Relaxed structures from a DFT study of CO on Te's site in free-standing monolayer 2H-MoTe2

They can include metastable forms and reference structures, such as a clean host or a free molecule. Learned potentials proposed many of the starting structures, and made any amorphous part.

A slab (CMo36OTe71, charge +1, net moment 3 μB), relaxed in r2SCAN+rVV10:
109
Lattice="21.2375 0 0 -10.6187 18.3922 0 0 0 20" pbc="T T F"
Te 0.039 2.022 7.969
Te 3.59 2.029 8.128
Te -8.81 17.335 8.128
Te 7.097 2.046 8.221
Te 14.141 2.047 8.227
Te 1.756 5.098 8.204
Te 5.306 5.114 8.22
Te 8.838 5.119 8.246
Te 15.897 5.128 8.243
Te -3.551 8.189 8.227
Te -0.011 8.154 8.244
Te 12.375 11.245 8.246
Te -7.072 14.29 8.221
Te -3.522 14.293 8.231
Te 10.614 14.306 8.22
Te -5.276 17.352 8.197
Te -1.75 17.362 8.231
Te 5.322 17.391 8.244
Te 8.852 17.389 8.204
Te 10.619 2.047 8.251
Te 17.747 2.115 8.345
Te -1.807 5.032 8.345
Te 12.369 5.117 8.264
Te 3.529 8.164 8.262
Te 7.068 8.182 8.259
Te 10.604 8.184 8.256
Te 14.143 8.188 8.264
Te -5.312 11.239 8.251
Te -1.764 11.223 8.267
Te 1.776 11.231 8.258
Te 5.309 11.241 8.261
Te 8.837 11.247 8.259
Te 0.015 14.297 8.25
Te 3.551 14.305 8.258
Te 7.084 14.321 8.262
Te 1.788 17.375 8.267
Mo 3.529 0.007 9.944
Mo 0.1 0.096 9.888
Mo 1.738 2.933 9.888
Mo 7.086 -0.002 10.012
Mo 10.614 0.002 10.043
Mo 17.718 0.003 10.04
Mo 5.289 3.056 9.995
Mo 8.84 3.073 10.037
Mo 0.008 6.113 10.04
Mo 3.523 6.079 10.024
Mo 7.06 6.126 10.041
Mo -3.543 12.266 10.043
Mo 10.614 12.282 10.041
Mo 14.148 12.267 10.037
Mo -5.304 15.323 10.012
Mo -1.764 15.324 10.036
Mo -8.85 15.35 9.995
Mo 8.886 15.369 10.024
Mo 14.188 0.032 10.053
Mo -1.472 2.894 10.097
Mo 12.39 3.061 10.052
Mo 15.83 3.107 10.056
Mo 10.596 6.139 10.053
Mo 14.143 6.141 10.056
Mo 17.613 6.196 10.056
Mo -5.304 9.198 10.052
Mo -1.782 9.156 10.053
Mo 1.749 9.181 10.051
Mo 5.299 9.193 10.057
Mo 8.841 9.202 10.056
Mo 12.37 9.213 10.053
Mo 0.011 12.257 10.051
Mo 3.546 12.259 10.057
Mo 7.077 12.273 10.057
Mo 1.78 15.321 10.051
Mo 5.313 15.354 10.051
C 0.21 1.924 11.015
Te 3.476 2.021 11.762
Te 7.051 2.038 11.809
Te 10.602 2.045 11.838
Te 17.717 2.087 11.784
Te 1.73 4.957 11.771
Te -1.797 5.072 11.784
Te 5.287 5.075 11.824
Te 8.825 5.107 11.843
Te 12.365 5.114 11.845
Te 3.519 8.127 11.829
Te 7.066 8.168 11.846
Te 14.143 8.194 11.845
Te -1.771 11.228 11.832
Te 1.772 11.227 11.849
Te -5.318 11.255 11.838
Te 8.849 11.256 11.846
Te 12.379 11.262 11.843
Te -7.088 14.333 11.809
Te -3.544 14.316 11.829
Te 0.001 14.306 11.843
Te 3.552 14.311 11.849
Te 7.111 14.347 11.829
Te 10.638 14.343 11.824
Te -8.86 17.438 11.762
Te -5.336 17.387 11.78
Te -1.78 17.37 11.829
Te 1.78 17.378 11.832
Te 8.961 17.482 11.771
Te 14.134 2.044 11.881
Te 15.896 5.128 11.871
Te -0.004 8.137 11.852
Te -3.552 8.196 11.881
Te 10.606 8.183 11.853
Te 5.311 11.24 11.855
Te 5.34 17.394 11.852
O -0.415 2.284 12.031

A slab (CMo36OTe71, charge +1, net moment 1 μB), relaxed in HSE06:
109
Lattice="21.0747 0 0 -10.5374 18.2512 0 0 0 20" pbc="T T F"
Te -0.009 2.034 8.015
Te 3.528 2.025 8.138
Te -8.769 17.226 8.137
Te 7.031 2.036 8.22
Te 10.54 2.033 8.238
Te 1.75 5.063 8.209
Te 5.271 5.074 8.214
Te 8.785 5.076 8.238
Te 15.807 5.07 8.231
Te 0.003 8.116 8.223
Te 3.513 8.105 8.241
Te 7.025 8.114 8.246
Te 10.535 8.113 8.242
Te -5.27 11.149 8.237
Te -1.753 11.148 8.244
Te 1.763 11.15 8.245
Te 12.29 11.148 8.237
Te 5.274 11.151 8.244
Te 8.78 11.153 8.246
Te -7.028 14.187 8.219
Te -3.506 14.188 8.227
Te 0.007 14.192 8.236
Te 3.52 14.192 8.245
Te 7.031 14.199 8.242
Te 10.535 14.192 8.213
Te -5.257 17.232 8.201
Te -1.746 17.237 8.228
Te 1.763 17.238 8.245
Te 5.267 17.234 8.223
Te 8.784 17.246 8.209
Te 14.056 2.03 8.252
Te 17.594 2.049 8.279
Te -1.758 5.032 8.278
Te 12.296 5.074 8.252
Te -3.511 8.106 8.252
Te 14.048 8.108 8.251
Mo 3.476 0.02 9.945
Mo 0.069 0.107 9.902
Mo 1.698 2.929 9.902
Mo 7.02 0.006 10.001
Mo 10.538 0.005 10.025
Mo 5.233 3.037 9.986
Mo 8.776 3.047 10.021
Mo 12.292 3.043 10.033
Mo 15.809 3.067 10.041
Mo 3.508 6.05 10.007
Mo 0.002 6.086 10.013
Mo 7.017 6.074 10.023
Mo 10.535 6.09 10.034
Mo 14.065 6.075 10.04
Mo 17.543 6.069 10.04
Mo -5.27 9.127 10.033
Mo -1.742 9.112 10.03
Mo 1.75 9.11 10.027
Mo 5.266 9.121 10.033
Mo 8.785 9.124 10.034
Mo 12.288 9.125 10.034
Mo -3.516 12.166 10.024
Mo 0.004 12.168 10.029
Mo 3.522 12.163 10.033
Mo 7.028 12.173 10.033
Mo 10.542 12.18 10.022
Mo 14.044 12.17 10.02
Mo -8.795 15.243 9.985
Mo -5.275 15.212 10
Mo -1.755 15.21 10.018
Mo 1.758 15.207 10.029
Mo 5.279 15.224 10.027
Mo 8.81 15.231 10.007
Mo 3.532 18.247 10.031
Mo 7.025 18.248 10.013
Mo -1.603 2.955 10.057
C 0.136 1.941 11.018
Te 1.724 4.955 11.749
Te 8.866 17.323 11.75
Te 3.436 2.017 11.757
Te 6.993 2.029 11.788
Te 10.526 2.029 11.816
Te 14.047 2.024 11.819
Te 17.573 2.012 11.781
Te 5.253 5.045 11.801
Te -1.737 5.071 11.781
Te 8.772 5.067 11.816
Te 12.291 5.071 11.821
Te -3.51 8.117 11.818
Te 0.01 8.098 11.825
Te 3.504 8.076 11.806
Te 7.021 8.103 11.817
Te 10.535 8.114 11.828
Te 14.048 8.114 11.821
Te 1.76 11.145 11.814
Te -5.275 11.163 11.815
Te -1.755 11.153 11.812
Te 5.275 11.151 11.824
Te 8.788 11.162 11.817
Te 12.292 11.163 11.815
Te -7.041 14.223 11.787
Te -3.523 14.205 11.801
Te -0.003 14.198 11.815
Te 3.522 14.197 11.814
Te 7.053 14.221 11.806
Te 10.552 14.222 11.801
Te -1.77 17.242 11.801
Te 1.758 17.238 11.813
Te 5.286 17.236 11.825
Te -8.809 17.307 11.757
Te -5.307 17.26 11.763
Te 15.807 5.07 11.853
O -0.515 2.327 11.985

A slab (CMo36OTe71, charge +1, net moment 3 μB), relaxed in HSE06:
109
Lattice="21.0747 0 0 -10.5374 18.2512 0 0 0 20" pbc="T T F"
Te 0.052 1.998 7.972
Te 3.568 2.008 8.129
Te -8.734 17.199 8.129
Te 7.047 2.027 8.218
Te 10.539 2.03 8.244
Te 14.03 2.028 8.208
Te 1.747 5.051 8.211
Te 5.272 5.071 8.213
Te 8.773 5.078 8.239
Te 15.77 5.09 8.247
Te -3.522 8.129 8.207
Te -0.008 8.091 8.235
Te -5.27 11.151 8.244
Te 12.282 11.157 8.239
Te -7.013 14.177 8.218
Te -3.49 14.18 8.227
Te 0.018 14.185 8.243
Te 10.538 14.193 8.213
Te -5.231 17.216 8.194
Te -1.732 17.227 8.227
Te 5.283 17.255 8.235
Te 8.793 17.255 8.211
Te 12.273 5.073 8.257
Te 3.504 8.098 8.26
Te 7.016 8.117 8.253
Te 10.525 8.119 8.251
Te 14.036 8.128 8.256
Te -1.747 11.131 8.266
Te 1.767 11.143 8.252
Te 5.272 11.152 8.252
Te 8.773 11.159 8.253
Te 3.527 14.192 8.252
Te 7.033 14.21 8.26
Te 1.781 17.241 8.266
Te 17.614 2.095 8.354
Te -1.788 4.992 8.353
Mo 3.507 0.003 9.938
Mo 0.116 0.102 9.889
Mo 1.727 2.891 9.889
Mo 10.536 0.003 10.03
Mo 14.09 0.04 10.04
Mo 5.254 3.031 9.985
Mo 8.776 3.049 10.024
Mo 12.3 3.031 10.039
Mo 15.688 3.07 10.044
Mo 3.507 6.024 10.013
Mo 0.02 6.077 10.031
Mo 7.008 6.073 10.028
Mo 10.516 6.088 10.039
Mo 14.023 6.099 10.043
Mo 17.48 6.172 10.043
Mo -5.256 9.126 10.038
Mo -1.771 9.072 10.039
Mo 1.732 9.109 10.038
Mo 5.262 9.123 10.043
Mo 8.776 9.129 10.042
Mo 12.279 9.142 10.039
Mo -3.516 12.167 10.029
Mo 0.017 12.162 10.038
Mo 3.524 12.161 10.043
Mo 7.024 12.175 10.043
Mo 10.538 12.188 10.028
Mo 14.041 12.168 10.024
Mo -8.779 15.227 9.985
Mo -5.258 15.203 10
Mo -1.745 15.203 10.023
Mo 1.77 15.198 10.038
Mo 5.271 15.239 10.038
Mo 8.83 15.244 10.013
Mo -3.501 18.246 10.001
Mo 7.041 18.237 10.032
Mo -1.432 2.856 10.089
C 0.244 1.881 11.056
Te 3.465 1.999 11.752
Te 7.004 2.02 11.79
Te 10.523 2.028 11.819
Te 17.582 2.067 11.756
Te 1.725 4.92 11.752
Te -1.78 5.035 11.755
Te 5.254 5.034 11.808
Te 8.761 5.067 11.823
Te 12.268 5.071 11.825
Te 15.768 5.092 11.841
Te -0.002 8.079 11.838
Te 3.495 8.064 11.806
Te 7.015 8.103 11.825
Te 10.527 8.118 11.831
Te 14.036 8.134 11.825
Te -1.753 11.137 11.807
Te 1.762 11.14 11.828
Te -5.276 11.166 11.818
Te 5.274 11.151 11.836
Te 8.784 11.167 11.824
Te 12.286 11.173 11.823
Te -7.028 14.217 11.789
Te -3.512 14.201 11.808
Te 0.005 14.193 11.824
Te 3.527 14.197 11.828
Te 7.058 14.234 11.806
Te 10.561 14.226 11.808
Te -5.286 17.248 11.764
Te -1.76 17.234 11.809
Te 1.773 17.243 11.807
Te -8.779 17.291 11.751
Te 5.296 17.256 11.839
Te 8.896 17.339 11.753
Te 14.023 2.025 11.875
Te -3.523 8.137 11.874
O -0.412 2.268 12.028

A slab (CMo36OTe71, net moment 2 μB), relaxed in HSE06:
109
Lattice="21.0747 0 0 -10.5374 18.2512 0 0 0 20" pbc="T T F"
Te 0 2.027 7.828
Te 3.505 2.032 8.006
Te 17.57 2.032 8.008
Te -1.756 5.059 8.009
Te 1.756 5.06 8.007
Te 5.27 5.07 8.031
Te 15.806 5.07 8.034
Te 0 8.115 8.029
Te 10.538 14.195 8.032
Te -8.789 17.242 8.007
Te -5.265 17.235 8.028
Te 5.265 17.235 8.03
Te 8.789 17.242 8.007
Te 7.021 2.031 8.051
Te 10.538 2.03 8.056
Te 14.055 2.031 8.054
Te 8.782 5.071 8.06
Te 12.294 5.071 8.062
Te -3.513 8.105 8.054
Te 3.513 8.105 8.052
Te 7.026 8.112 8.06
Te 10.538 8.112 8.059
Te 14.05 8.111 8.062
Te -5.27 11.152 8.057
Te -1.758 11.152 8.056
Te 1.758 11.153 8.056
Te 5.271 11.153 8.055
Te 8.782 11.153 8.06
Te 12.294 11.153 8.061
Te -7.03 14.198 8.053
Te -3.513 14.194 8.056
Te 0 14.195 8.053
Te 3.514 14.195 8.056
Te 7.031 14.199 8.053
Te -1.755 17.239 8.055
Te 1.757 17.239 8.056
Mo 0 0.123 9.742
Mo -1.65 2.978 9.742
Mo 1.651 2.979 9.74
Mo 3.501 0.006 9.796
Mo 7.01 -0.001 9.832
Mo 10.538 0.005 9.843
Mo 14.066 -0.001 9.834
Mo 17.575 0.006 9.797
Mo 8.778 3.041 9.842
Mo 12.297 3.041 9.844
Mo 5.241 3.054 9.818
Mo 15.835 3.053 9.821
Mo 0.001 6.069 9.797
Mo 3.508 6.052 9.818
Mo 7.013 6.077 9.839
Mo 10.538 6.088 9.848
Mo 14.063 6.076 9.842
Mo 17.567 6.052 9.821
Mo -5.265 9.123 9.844
Mo -1.747 9.112 9.834
Mo 1.748 9.112 9.832
Mo 5.266 9.123 9.842
Mo 8.785 9.124 9.848
Mo 12.291 9.124 9.849
Mo -7.025 12.172 9.844
Mo -3.517 12.165 9.843
Mo 0 12.168 9.841
Mo 3.517 12.165 9.842
Mo 7.026 12.171 9.843
Mo 10.538 12.182 9.841
Mo -5.275 15.224 9.833
Mo -1.755 15.209 9.841
Mo 1.756 15.209 9.841
Mo 5.276 15.223 9.833
Mo 8.806 15.23 9.819
Mo 12.269 15.23 9.819
C 0.001 2.018 10.977
Te 3.424 2.035 11.569
Te 6.994 2.032 11.612
Te 10.537 2.03 11.632
Te 14.081 2.031 11.615
Te 17.652 2.034 11.572
Te -1.717 4.987 11.571
Te 1.718 4.987 11.57
Te 5.248 5.058 11.624
Te 8.773 5.068 11.629
Te 12.301 5.068 11.63
Te 15.827 5.057 11.627
Te -3.499 8.082 11.615
Te 0.001 8.075 11.614
Te 3.5 8.082 11.612
Te 7.019 8.106 11.629
Te 10.537 8.112 11.64
Te 14.056 8.106 11.631
Te -1.755 11.142 11.623
Te 1.756 11.142 11.622
Te -5.27 11.153 11.632
Te 5.271 11.153 11.631
Te 8.783 11.161 11.629
Te 12.292 11.162 11.63
Te -7.044 14.222 11.613
Te -3.521 14.201 11.623
Te 0 14.195 11.63
Te 3.522 14.201 11.623
Te 7.045 14.221 11.613
Te 10.538 14.22 11.625
Te -1.766 17.242 11.622
Te 1.766 17.242 11.623
Te -8.831 17.312 11.571
Te -5.299 17.255 11.613
Te 5.3 17.254 11.614
Te 8.833 17.312 11.572
O 0.002 2.031 12.172

A slab (CMo36OTe71), relaxed in HSE06:
109
Lattice="21.0747 0 0 -10.5374 18.2512 0 0 0 20" pbc="T T F"
Te 0.001 2.045 7.795
Te -1.762 5.054 7.944
Te 1.762 5.053 7.946
Te 7.02 2.031 8.029
Te 10.537 2.032 8.044
Te 14.054 2.031 8.028
Te 3.47 2.056 8.04
Te 17.606 2.056 8.039
Te 5.266 5.069 8.019
Te 8.777 5.068 8.05
Te 12.297 5.068 8.049
Te 15.809 5.069 8.017
Te -3.518 8.097 8.025
Te 0 8.112 8.002
Te 3.517 8.096 8.027
Te 7.028 8.11 8.033
Te 10.537 8.108 8.037
Te 14.046 8.111 8.032
Te -5.269 11.151 8.029
Te -1.759 11.157 8.021
Te 1.759 11.156 8.022
Te 5.269 11.15 8.029
Te 8.78 11.151 8.031
Te 12.294 11.151 8.031
Te -7.027 14.202 8.028
Te -3.513 14.2 8.029
Te 0 14.2 8.03
Te 3.513 14.199 8.029
Te 7.026 14.202 8.028
Te 10.537 14.191 7.993
Te -8.771 17.244 7.967
Te -5.266 17.246 8.009
Te -1.759 17.245 8.043
Te 1.759 17.245 8.043
Te 5.265 17.246 8.008
Te 8.771 17.244 7.967
Mo 0 0.121 9.71
Mo -1.556 3.087 9.724
Mo 1.557 3.086 9.725
Mo 0 6.027 9.745
Mo 7.004 0.009 9.819
Mo 10.537 0.008 9.829
Mo 14.071 0.009 9.818
Mo 8.772 3.035 9.831
Mo 12.303 3.035 9.83
Mo 5.263 3.059 9.804
Mo 15.811 3.059 9.802
Mo -3.477 6.04 9.796
Mo 3.477 6.04 9.798
Mo 7.006 6.088 9.823
Mo 10.537 6.088 9.831
Mo 14.068 6.088 9.822
Mo -1.756 9.116 9.797
Mo 1.756 9.115 9.798
Mo 5.269 9.118 9.816
Mo 8.782 9.124 9.824
Mo 12.292 9.124 9.823
Mo 15.805 9.118 9.815
Mo -7.026 12.17 9.813
Mo -3.515 12.167 9.813
Mo 0 12.165 9.81
Mo 3.514 12.167 9.814
Mo 7.025 12.17 9.813
Mo 10.537 12.182 9.808
Mo -5.27 15.229 9.809
Mo -1.758 15.208 9.82
Mo 1.758 15.208 9.82
Mo 5.27 15.23 9.809
Mo 8.816 15.231 9.785
Mo 12.259 15.231 9.785
Mo -7.05 18.237 9.78
Mo 7.05 18.237 9.779
C -0.001 1.746 11.03
Te 3.39 2.062 11.508
Te 17.685 2.062 11.506
Te -8.843 17.3 11.547
Te 8.843 17.3 11.546
Te 6.993 2.031 11.612
Te 10.538 2.03 11.618
Te 14.082 2.031 11.611
Te -1.684 5.01 11.588
Te 1.683 5.01 11.589
Te 5.24 5.062 11.604
Te 8.769 5.071 11.61
Te 12.306 5.07 11.609
Te 15.835 5.062 11.602
Te -3.495 8.081 11.582
Te 0 8.062 11.555
Te 3.495 8.081 11.583
Te 7.019 8.113 11.612
Te 10.537 8.115 11.616
Te 14.056 8.113 11.611
Te -1.755 11.14 11.592
Te 1.755 11.14 11.592
Te -5.269 11.153 11.6
Te 5.269 11.153 11.601
Te 8.783 11.165 11.601
Te 12.291 11.165 11.6
Te -7.049 14.223 11.578
Te -3.523 14.199 11.6
Te 0 14.191 11.604
Te 3.523 14.2 11.6
Te 7.048 14.224 11.578
Te 10.537 14.217 11.594
Te -1.769 17.241 11.604
Te 1.769 17.241 11.603
Te -5.304 17.257 11.598
Te 5.304 17.257 11.597
O -0.001 1.929 12.205

A slab (CMo36OTe71), relaxed in HSE06:
109
Lattice="21.0747 0 0 -10.5374 18.2512 0 0 0 20" pbc="T T F"
Te 0.015 2.019 7.767
Te 3.525 2.035 7.871
Te 7.029 2.032 7.943
Te 17.583 2.02 7.937
Te -1.74 5.058 7.937
Te 1.756 5.077 7.909
Te 5.273 5.071 7.932
Te 15.812 5.067 7.936
Te 0.003 8.123 7.933
Te 3.516 8.118 7.94
Te -7.026 14.19 7.942
Te -3.509 14.191 7.948
Te 7.021 14.189 7.94
Te 10.538 14.191 7.931
Te -8.781 17.225 7.872
Te -5.264 17.235 7.931
Te -1.751 17.237 7.948
Te 5.26 17.229 7.932
Te 8.774 17.232 7.906
Te 10.543 2.028 7.954
Te 14.063 2.027 7.961
Te 8.788 5.07 7.952
Te 12.3 5.069 7.959
Te -3.505 8.101 7.961
Te 7.027 8.111 7.955
Te 10.541 8.11 7.954
Te 14.054 8.107 7.959
Te -5.266 11.149 7.954
Te 12.297 11.148 7.951
Te -1.755 11.154 7.954
Te 1.758 11.154 7.955
Te 5.27 11.152 7.952
Te 8.783 11.151 7.955
Te 0.002 14.194 7.953
Te 3.513 14.193 7.955
Te 1.757 17.236 7.954
Mo 0.037 0.066 9.614
Mo 1.719 2.971 9.615
Mo 3.484 0.018 9.684
Mo 7.021 0.003 9.724
Mo 10.539 0.001 9.74
Mo 17.554 0.007 9.707
Mo -1.617 2.964 9.721
Mo 5.242 3.038 9.71
Mo 8.781 3.043 9.737
Mo 12.3 3.04 9.742
Mo 15.838 3.057 9.732
Mo 17.564 6.049 9.732
Mo -0.012 6.087 9.707
Mo 3.517 6.08 9.711
Mo 7.024 6.075 9.733
Mo 10.541 6.085 9.744
Mo 14.067 6.074 9.742
Mo -5.265 9.121 9.742
Mo -1.741 9.121 9.738
Mo 1.756 9.115 9.733
Mo 5.266 9.124 9.738
Mo 8.786 9.123 9.742
Mo 12.295 9.122 9.743
Mo -7.026 12.168 9.737
Mo -3.512 12.166 9.74
Mo 0 12.168 9.741
Mo 3.518 12.164 9.741
Mo 7.025 12.17 9.738
Mo 10.545 12.173 9.733
Mo -8.792 15.234 9.709
Mo -5.273 15.212 9.724
Mo -1.756 15.209 9.737
Mo 1.756 15.209 9.741
Mo 5.277 15.214 9.733
Mo 8.786 15.207 9.71
Mo 3.524 18.24 9.737
C -0.364 2.241 11.141
Te 3.435 2.022 11.478
Te 6.998 2.031 11.508
Te 10.537 2.028 11.527
Te 14.075 2.026 11.515
Te 17.62 2.021 11.492
Te -1.723 5.024 11.492
Te 1.74 4.994 11.45
Te 5.253 5.056 11.508
Te 8.778 5.067 11.526
Te 12.301 5.067 11.528
Te 15.822 5.061 11.538
Te -3.499 8.092 11.515
Te 0.008 8.092 11.522
Te 3.508 8.091 11.518
Te 7.022 8.104 11.522
Te 10.539 8.111 11.533
Te 14.056 8.107 11.528
Te -1.755 11.149 11.527
Te 1.759 11.146 11.523
Te -5.27 11.154 11.527
Te 5.273 11.151 11.528
Te 8.786 11.159 11.522
Te 12.294 11.158 11.526
Te -7.042 14.218 11.507
Te -3.522 14.202 11.52
Te -0.002 14.196 11.528
Te 3.521 14.197 11.522
Te 7.041 14.209 11.517
Te 10.541 14.216 11.507
Te -1.766 17.242 11.52
Te 1.761 17.238 11.527
Te 5.29 17.24 11.521
Te -8.816 17.308 11.476
Te -5.301 17.256 11.49
Te 8.836 17.288 11.451
O -0.007 2.034 12.233

A slab (CMo36OTe71, charge +2), relaxed in HSE06:
109
Lattice="21.0747 0 0 -10.5374 18.2512 0 0 0 20" pbc="T T F"
Te -0.006 2.032 8.004
Te 3.531 2.028 8.094
Te -8.772 17.222 8.094
Te 7.034 2.047 8.214
Te 10.541 2.035 8.239
Te 1.755 5.051 8.23
Te 5.278 5.076 8.21
Te 8.792 5.082 8.231
Te 15.807 5.07 8.227
Te 0.004 8.114 8.221
Te 3.516 8.104 8.24
Te 10.537 8.112 8.241
Te -5.272 11.148 8.239
Te -1.753 11.148 8.242
Te 1.764 11.147 8.248
Te 12.289 11.139 8.232
Te 5.275 11.15 8.244
Te 8.782 11.152 8.25
Te -7.037 14.179 8.215
Te -3.508 14.187 8.218
Te 0.004 14.194 8.236
Te 3.523 14.193 8.248
Te 7.034 14.197 8.241
Te 10.537 14.185 8.21
Te -5.275 17.242 8.22
Te -1.746 17.238 8.217
Te 1.764 17.238 8.242
Te 5.27 17.233 8.221
Te 8.798 17.248 8.23
Te 14.056 2.029 8.251
Te 17.593 2.048 8.276
Te -1.758 5.034 8.276
Te 12.299 5.075 8.251
Te -3.509 8.106 8.252
Te 7.027 8.113 8.25
Te 14.048 8.106 8.25
Mo 0.141 0.116 9.894
Mo 3.391 0.071 9.928
Mo 1.726 2.863 9.894
Mo 7.031 0.022 9.995
Mo 10.534 0.002 10.022
Mo 17.559 0.003 10.018
Mo 5.202 3.023 9.981
Mo 12.295 3.044 10.034
Mo 8.773 3.06 10.02
Mo 15.812 3.069 10.041
Mo 3.525 6.048 10.01
Mo -0.004 6.087 10.018
Mo 7.024 6.065 10.024
Mo 10.538 6.09 10.036
Mo 14.069 6.074 10.041
Mo 17.543 6.065 10.041
Mo -1.739 9.112 10.031
Mo 1.752 9.102 10.029
Mo 5.265 9.121 10.036
Mo 8.79 9.121 10.038
Mo 12.289 9.123 10.036
Mo 15.804 9.125 10.034
Mo -3.516 12.17 10.023
Mo 0.001 12.167 10.028
Mo 3.525 12.162 10.035
Mo 7.028 12.173 10.036
Mo 10.553 12.179 10.024
Mo 14.031 12.167 10.02
Mo -5.284 15.195 9.995
Mo -1.767 15.216 10.015
Mo 1.758 15.21 10.028
Mo 5.287 15.226 10.029
Mo 8.819 15.218 10.01
Mo -8.799 15.277 9.981
Mo 3.533 18.245 10.031
Mo -1.588 2.945 10.058
C 0.127 1.961 11.026
Te 1.725 4.933 11.732
Te -5.332 17.275 11.724
Te 8.885 17.334 11.733
Te 3.431 2.02 11.789
Te 6.992 2.036 11.785
Te 10.525 2.03 11.813
Te 14.047 2.023 11.819
Te 17.57 2.013 11.784
Te 5.259 5.039 11.803
Te -1.739 5.071 11.784
Te 8.779 5.07 11.824
Te 12.294 5.071 11.824
Te -3.509 8.118 11.819
Te 0.011 8.099 11.832
Te 3.507 8.074 11.812
Te 7.024 8.1 11.818
Te 10.538 8.112 11.834
Te 14.05 8.112 11.825
Te 1.759 11.144 11.814
Te -5.276 11.165 11.813
Te -1.757 11.154 11.815
Te 5.275 11.15 11.829
Te 8.791 11.161 11.819
Te 12.293 11.157 11.824
Te -7.048 14.222 11.785
Te -3.526 14.208 11.803
Te -0.008 14.201 11.812
Te 3.523 14.199 11.815
Te 7.055 14.22 11.812
Te 10.559 14.22 11.804
Te -1.773 17.244 11.803
Te 1.756 17.239 11.814
Te 5.286 17.235 11.832
Te -8.815 17.313 11.789
Te 15.808 5.069 11.858
O -0.522 2.331 11.996

A slab (CMo36OTe71, charge -1, net moment 1 μB), relaxed in r2SCAN+rVV10:
109
Lattice="21.2375 0 0 -10.6187 18.3922 0 0 0 20" pbc="T T F"
Te 0.035 2.024 7.998
Te 3.597 2.017 8.182
Te 1.75 5.107 8.23
Te -8.796 17.335 8.182
Te -5.26 17.343 8.234
Te 8.841 17.389 8.229
Te 7.103 2.033 8.267
Te 10.622 2.038 8.294
Te 14.145 2.039 8.283
Te 5.304 5.107 8.267
Te 8.845 5.109 8.296
Te 12.382 5.108 8.312
Te 15.913 5.118 8.285
Te -3.542 8.189 8.283
Te -0.008 8.157 8.288
Te 3.53 8.162 8.306
Te 7.071 8.177 8.304
Te 10.612 8.179 8.302
Te 14.156 8.181 8.311
Te -5.303 11.24 8.294
Te -1.757 11.225 8.312
Te 1.779 11.229 8.307
Te 5.312 11.239 8.309
Te 8.843 11.246 8.304
Te 12.387 11.244 8.296
Te -7.057 14.291 8.266
Te -3.512 14.288 8.283
Te 0.021 14.294 8.298
Te 3.554 14.303 8.306
Te 7.086 14.321 8.306
Te 10.618 14.312 8.267
Te -1.741 17.356 8.283
Te 1.79 17.367 8.312
Te 5.321 17.387 8.288
Te 17.748 2.111 8.385
Te -1.803 5.033 8.384
Mo 0.07 0.086 9.915
Mo 1.731 2.961 9.916
Mo 5.308 3.048 10.034
Mo -8.834 15.337 10.033
Mo -7.044 18.374 9.991
Mo 10.624 -0.002 10.09
Mo 14.181 0.014 10.098
Mo -1.475 2.897 10.13
Mo 12.383 3.05 10.096
Mo 8.847 3.057 10.081
Mo 15.842 3.105 10.1
Mo 0.011 6.118 10.075
Mo 3.517 6.08 10.061
Mo 7.064 6.121 10.082
Mo 10.606 6.135 10.095
Mo 14.157 6.133 10.099
Mo 17.621 6.187 10.099
Mo -5.299 9.21 10.096
Mo -1.77 9.171 10.098
Mo 1.754 9.181 10.094
Mo 5.301 9.19 10.099
Mo 8.845 9.2 10.097
Mo 12.379 9.205 10.095
Mo -7.072 12.269 10.081
Mo -3.535 12.259 10.09
Mo 0.015 12.257 10.098
Mo 3.547 12.258 10.102
Mo 7.082 12.273 10.099
Mo 10.62 12.281 10.082
Mo -5.289 15.324 10.058
Mo -1.752 15.317 10.084
Mo 1.782 15.317 10.098
Mo 5.315 15.35 10.094
Mo 8.882 15.374 10.061
Mo -3.526 18.377 10.058
Mo 7.097 18.39 10.075
C 0.221 1.917 10.984
Te 3.472 2.018 11.781
Te 17.726 2.084 11.812
Te 1.724 4.949 11.811
Te -1.791 5.067 11.813
Te -8.86 17.443 11.779
Te -5.319 17.376 11.835
Te 8.964 17.491 11.812
Te 7.053 2.03 11.852
Te 10.605 2.038 11.886
Te 14.141 2.038 11.914
Te 5.282 5.069 11.855
Te 8.831 5.1 11.878
Te 12.377 5.107 11.883
Te 15.912 5.119 11.916
Te 0 8.132 11.891
Te 3.519 8.119 11.869
Te -3.543 8.194 11.914
Te 7.069 8.161 11.884
Te 10.613 8.179 11.891
Te 14.155 8.186 11.883
Te -1.763 11.229 11.881
Te 1.776 11.222 11.891
Te 5.316 11.237 11.894
Te -5.311 11.255 11.886
Te 8.856 11.256 11.885
Te 12.388 11.261 11.878
Te -7.08 14.336 11.852
Te -3.536 14.31 11.872
Te 0.009 14.301 11.89
Te 3.558 14.309 11.891
Te 10.64 14.349 11.855
Te 7.118 14.351 11.868
Te -1.771 17.366 11.872
Te 1.783 17.371 11.88
Te 5.347 17.393 11.891
O -0.446 2.303 12.002
